Relaxed surfaces of TaCuCs2Se4 (Pmmn)

Miller indices refer to the conventional cell with roughly a = 7.5 Å, b = 12.5 Å, c = 5.8 Å. A slab's termination, or an adsorbate's site, needn't be the most stable one. Unless it was free, the lattice is the bulk crystal's, which may come from another functional.

A (110) slab (8 Cs, 4 Cu, 16 Se and 4 Ta atoms), relaxed in r2SCAN+rVV10:
32
Lattice="5.7089 0 0 0 14.3527 0 0 0 27.0112" pbc="T T F"
Cs 1.366 5.682 8.658
Cs 4.343 12.858 8.658
Se 1.456 0.765 8.947
Se 4.253 7.941 8.947
Se 4.258 3.535 9.054
Se 1.451 10.712 9.054
Cu 0.002 2.097 10.387
Ta 2.854 2.098 10.37
Ta 2.855 9.274 10.37
Cu 5.707 9.273 10.387
Se 4.258 0.65 11.695
Se 1.451 7.827 11.695
Se 1.465 3.414 11.829
Se 4.244 10.59 11.829
Cs 4.328 5.779 12.279
Cs 1.38 12.956 12.279
Cs 4.328 2.605 14.732
Cs 1.38 9.781 14.732
Se 1.465 4.97 15.182
Se 4.244 12.146 15.182
Se 1.451 0.557 15.316
Se 4.258 7.733 15.316
Cu 0.002 6.287 16.624
Ta 2.854 6.286 16.641
Ta 2.855 13.462 16.641
Cu 5.707 13.463 16.624
Se 4.258 4.848 17.957
Se 1.451 12.025 17.957
Se 4.253 0.443 18.065
Se 1.456 7.619 18.065
Cs 1.366 2.702 18.353
Cs 4.343 9.878 18.353

A (010) slab (4 Cs, 2 Cu, 8 Se and 2 Ta atoms), relaxed in r2SCAN+rVV10:
16
Lattice="5.7089 0 0 0 7.4721 0 0 0 26.5949" pbc="T T F"
Se 4.301 1.868 8.192
Cs 4.403 5.604 8.375
Ta 2.892 1.868 10.144
Cu 0.03 1.868 10.151
Se 1.503 3.829 10.211
Se 1.503 7.379 10.211
Se 4.298 1.868 12.113
Cs 4.287 5.604 12.393
Cs 1.422 1.868 14.202
Se 1.411 5.604 14.482
Se 4.206 0.093 16.384
Se 4.206 3.643 16.384
Cu 5.679 5.604 16.444
Ta 2.817 5.604 16.451
Cs 1.306 1.868 18.22
Se 1.408 5.604 18.403

A (101) slab (12 Cs, 6 Cu, 24 Se and 6 Ta atoms), relaxed in r2SCAN+rVV10:
48
Lattice="9.4034 0 0 0 12.2543 0 0 0 32.2604" pbc="T T F"
Cu 4.225 9.191 8.308
Se 3.534 7.21 9.197
Se 3.534 11.172 9.197
Se 0.201 9.191 10.309
Ta 2.602 9.191 10.336
Se 4.766 3.064 10.609
Cs 6.573 6.946 11.503
Cs 6.573 11.436 11.503
Cs 1.993 0.95 11.809
Cs 1.993 5.177 11.809
Cu 0.905 9.191 12.637
Se 3.349 9.191 12.617
Se 8.106 3.064 12.673
Ta 5.723 3.064 12.768
Se 0.048 7.233 13.823
Se 0.048 11.148 13.823
Se 4.936 1.099 13.971
Se 4.936 5.028 13.971
Se 6.193 9.191 14.8
Ta 8.583 9.191 14.933
Se 1.606 3.064 15.031
Cu 4.062 3.064 15.101
Cs 3.047 7.178 16.089
Cs 3.047 11.203 16.089
Cs 7.834 1.051 16.172
Cs 7.834 5.076 16.172
Cu 6.818 9.191 17.159
Se 9.275 9.191 17.229
Ta 2.298 3.064 17.328
Se 4.688 3.064 17.461
Se 5.945 7.226 18.29
Se 5.945 11.155 18.29
Se 1.429 1.106 18.438
Se 1.429 5.021 18.438
Ta 5.158 9.191 19.493
Cu 0.572 3.064 19.623
Se 7.532 3.064 19.643
Se 2.774 9.191 19.588
Cs 8.888 7.077 20.452
Cs 8.888 11.304 20.452
Cs 4.308 0.819 20.758
Cs 4.308 5.309 20.758
Se 6.115 9.191 21.651
Ta 8.279 3.064 21.924
Se 1.276 3.064 21.951
Se 7.346 1.082 23.064
Se 7.346 5.045 23.064
Cu 6.656 3.064 23.953

A (021) slab (12 Cs, 6 Cu, 24 Se and 6 Ta atoms), relaxed in r2SCAN+rVV10 with the first 20 atoms held:
48
Lattice="7.4721 0 0 0 16.7491 0 0 0 29.469" pbc="T T F"
Se 5.604 0.415 12.367
Cu 5.604 2.834 12.645
Cu 1.868 11.206 12.648
Se 1.868 13.624 12.925
Cs 5.604 13.649 13.024
Se 3.823 10.208 13.719
Se 7.385 10.208 13.719
Cs 5.604 6.766 14.414
Se 1.868 6.866 14.432
Ta 5.604 0.887 14.734
Ta 1.868 9.261 14.735
Se 5.604 3.282 15.037
Cs 1.868 3.382 15.055
Se 0.087 16.69 15.75
Se 3.649 16.69 15.75
Cs 1.868 13.248 16.445
Se 5.604 13.273 16.544
Cu 1.868 7.314 16.824
Cu 5.604 15.691 16.821
Se 1.868 9.733 17.102
Se 5.604 4.012 8.119
Cu 5.604 6.266 8.428
Cs 5.604 0.387 8.862
Se 3.81 14.201 9.657
Se 7.398 14.201 9.657
Cs 5.604 10.951 10.142
Se 1.868 10.769 10.221
Ta 5.604 4.686 10.485
Se 5.604 7.188 10.521
Ta 1.868 13.185 10.545
Cs 1.868 7.214 10.929
Se 0.075 3.85 11.59
Se 3.661 3.85 11.59
Cs 1.868 0.286 12.194
Cs 5.604 9.862 17.275
Se 3.811 6.298 17.879
Se 7.397 6.298 17.879
Cs 5.604 2.934 18.54
Se 1.868 2.96 18.948
Ta 5.604 13.712 18.924
Ta 1.868 5.462 18.984
Se 5.604 16.128 19.248
Cs 1.868 15.946 19.327
Se 0.074 12.696 19.812
Se 3.662 12.696 19.812
Cs 1.868 9.761 20.607
Cu 1.868 3.882 21.041
Se 1.868 6.136 21.35

A (111) slab (12 Cs, 6 Cu, 24 Se and 6 Ta atoms), relaxed in r2SCAN+rVV10 with the first 20 atoms held:
48
Lattice="9.4034 0 0 3.4659 13.067 0 0 0 29.1834" pbc="T T F"
Se 4.978 12.404 12.444
Se 3.431 5.856 12.485
Cu 10.392 5.864 12.463
Cu 7.421 12.396 12.466
Cs 11.233 10.075 12.848
Se 9.514 3.628 12.86
Se 9.514 7.302 14.22
Cs 7.767 0.842 14.267
Se 6.261 5.105 14.513
Ta 8.658 5.076 14.591
Ta 5.689 11.609 14.592
Se 8.085 11.58 14.67
Cs 3.113 2.776 14.917
Se 4.832 9.383 14.963
Cs 3.113 6.609 16.336
Se 4.832 13.057 16.323
Cu 6.926 4.289 16.717
Se 9.368 4.281 16.739
Cu 3.955 10.821 16.72
Se 10.916 10.829 16.698
Se 4.668 1.027 8.344
Cu 4.375 7.339 8.44
Se 3.699 5.176 8.576
Cs 5.315 11.792 8.868
Se 3.638 8.893 9.93
Cs 1.946 2.506 10.21
Se 9.743 6.599 10.234
Ta 5.662 0.182 10.315
Se 8.046 0.372 10.308
Ta 2.726 6.621 10.326
Cs 6.7 4.08 10.554
Se 8.361 10.978 10.702
Se 4.841 1.564 12.149
Cs 6.651 8.193 12.16
Se 6.039 2.054 17.034
Cs 7.696 8.491 17.024
Se 5.985 5.707 18.481
Cs 7.647 12.605 18.63
Se 2.835 3.246 18.876
Ta 5.218 3.435 18.868
Se 4.604 10.085 18.95
Ta 11.62 10.064 18.858
Cs 8.935 1.112 18.973
Se 10.708 7.791 19.253
Cs 9.032 4.893 20.316
Se 10.647 11.509 20.607
Cu 9.971 9.346 20.744
Se 6.212 2.59 20.84

A (212) slab (20 Cs, 10 Cu, 40 Se and 10 Ta atoms), relaxed in r2SCAN+rVV10 with the first 44 atoms held:
80
Lattice="9.4034 0 0 3.4659 24.9248 0 0 0 30.88" pbc="T T F"
Se 9.727 20.07 12.57
Se 3.431 7.588 12.673
Cu 10.392 7.593 12.651
Ta 12.124 20.055 12.652
Se 4.832 3.29 12.996
Cs 11.233 15.828 13.055
Se 9.514 5.457 13.423
Cs 6.579 17.844 13.365
Se 1.512 1.159 13.746
Cu 3.955 1.154 13.769
Ta 5.689 13.617 13.768
Se 8.085 13.602 13.85
Se 9.514 9.31 14.136
Cs 6.579 21.864 14.109
Se 4.832 11.487 14.513
Cs 11.233 23.858 14.541
Se 6.261 7.195 14.8
Ta 8.658 7.18 14.882
Se 3.431 19.638 14.904
Cu 10.392 19.642 14.881
Se 4.832 15.339 15.226
Cs 7.767 2.952 15.285
Cs 3.113 4.969 15.595
Se 9.514 17.507 15.654
Ta 2.223 0.742 15.998
Cu 3.955 13.204 15.999
Se 10.916 13.208 15.976
Se 4.619 0.727 16.08
Cs 3.113 8.989 16.339
Se 9.514 21.359 16.367
Se 4.832 23.537 16.744
Cs 7.767 10.982 16.771
Se 6.261 19.244 17.03
Cu 6.926 6.767 17.111
Se 9.368 6.763 17.134
Ta 8.658 19.229 17.112
Se 1.366 2.464 17.457
Cs 7.767 15.002 17.515
Cs 3.113 17.019 17.825
Se 6.048 4.632 17.884
Cu 0.489 0.329 18.229
Se 7.45 0.333 18.207
Ta 2.223 12.791 18.228
Se 4.619 12.776 18.31
Cu 4.333 8.478 8.42
Se 3.688 6.353 8.905
Se 4.662 2.077 9.371
Se 3.633 10.228 9.692
Se 9.731 8.022 10.347
Cs 5.296 24.901 10.313
Ta 2.727 8.048 10.421
Cu 4.328 20.402 10.629
Cs 1.963 3.948 10.951
Cs 6.697 5.525 11.049
Se 3.638 18.305 11.167
Se 8.043 1.792 11.429
Ta 5.659 1.596 11.461
Se 4.822 14.017 11.61
Se 3.648 22.205 11.842
Cs 6.629 9.911 11.943
Se 8.351 24.366 12.27
Cs 1.919 11.744 12.438
Cs 3.024 21.103 18.442
Se 5.995 8.481 18.61
Cs 7.718 22.935 18.937
Se 10.698 10.641 19.038
Se 9.525 18.829 19.27
Ta 5.222 6.326 19.419
Se 2.837 6.129 19.451
Se 10.709 14.541 19.713
Cs 4.184 2.396 19.831
Cs 8.917 3.973 19.929
Cu 10.019 12.444 20.251
Se 4.615 24.824 20.533
Ta 11.62 24.799 20.459
Cs 9.051 7.945 20.567
Se 10.713 22.618 21.188
Se 6.218 5.844 21.509
Se 7.193 1.569 21.975
Cu 10.014 24.369 22.46

A (001) slab (8 Cs, 4 Cu, 16 Se and 4 Ta atoms), relaxed in r2SCAN+rVV10:
32
Lattice="7.4721 0 0 0 12.2543 0 0 0 27.7938" pbc="T T F"
Cu 1.868 3.064 8.611
Se 5.604 7.241 9.447
Se 5.604 11.14 9.447
Cs 1.868 7.036 9.745
Cs 1.868 11.346 9.745
Se 3.837 3.064 9.752
Se 7.372 3.064 9.752
Ta 5.604 9.191 10.819
Ta 1.868 3.064 11.21
Se 0.087 9.191 12.263
Se 3.649 9.191 12.263
Cs 5.604 0.947 12.403
Cs 5.604 5.18 12.403
Se 1.868 1.121 12.608
Se 1.868 5.006 12.608
Cu 5.604 9.191 13.71
Cu 1.868 3.064 14.084
Se 5.604 7.248 15.186
Se 5.604 11.133 15.186
Cs 1.868 7.074 15.391
Cs 1.868 11.307 15.391
Se 3.823 3.064 15.531
Se 7.385 3.064 15.531
Ta 5.604 9.191 16.583
Ta 1.868 3.064 16.975
Cs 5.604 0.908 18.049
Cs 5.604 5.219 18.049
Se 0.1 9.191 18.042
Se 3.636 9.191 18.042
Se 1.868 1.114 18.347
Se 1.868 5.013 18.347
Cu 5.604 9.191 19.183

A (011) slab (12 Cs, 6 Cu, 24 Se and 6 Ta atoms), relaxed in r2SCAN+rVV10:
48
Lattice="7.4721 0 0 0 13.5188 0 0 0 31.8336" pbc="T T F"
Se 3.789 2.262 8.473
Se 7.419 2.262 8.473
Cu 5.604 8.237 9.444
Cs 5.604 12.823 9.479
Ta 1.868 1.488 9.598
Cs 1.868 5.325 9.597
Se 5.604 5.967 9.599
Se 1.868 12.575 9.879
Se 5.604 9.564 11.299
Cs 5.604 2.76 11.609
Se 1.868 2.53 11.808
Ta 5.604 7.116 11.791
Cs 1.868 9.68 11.83
Cu 1.868 0.105 12.079
Se 0.07 6.512 13.04
Se 3.666 6.512 13.04
Se 3.814 13.026 13.423
Se 7.394 13.026 13.423
Cu 5.604 5.92 14.411
Ta 1.868 12.559 14.734
Cs 5.604 10.212 14.923
Se 5.604 3.566 15.043
Cs 1.868 3.483 15.108
Se 1.868 10.215 15.327
Se 5.604 7.18 16.506
Cs 5.604 0.393 16.726
Se 1.868 0.309 16.791
Cs 1.868 7.183 16.911
Ta 5.604 4.836 17.099
Cu 1.868 11.474 17.423
Se 0.078 4.368 18.411
Se 3.658 4.368 18.411
Se 3.806 10.883 18.793
Se 7.402 10.883 18.793
Cu 5.604 3.771 19.755
Se 5.604 1.345 20.026
Cs 5.604 7.714 20.004
Ta 1.868 10.278 20.043
Cs 1.868 1.115 20.225
Se 1.868 7.831 20.535
Se 5.604 4.819 21.955
Ta 5.604 2.387 22.235
Se 1.868 11.427 22.235
Cs 5.604 12.069 22.237
Cs 1.868 4.571 22.354
Cu 1.868 9.158 22.389
Se 0.053 1.614 23.361
Se 3.683 1.614 23.361
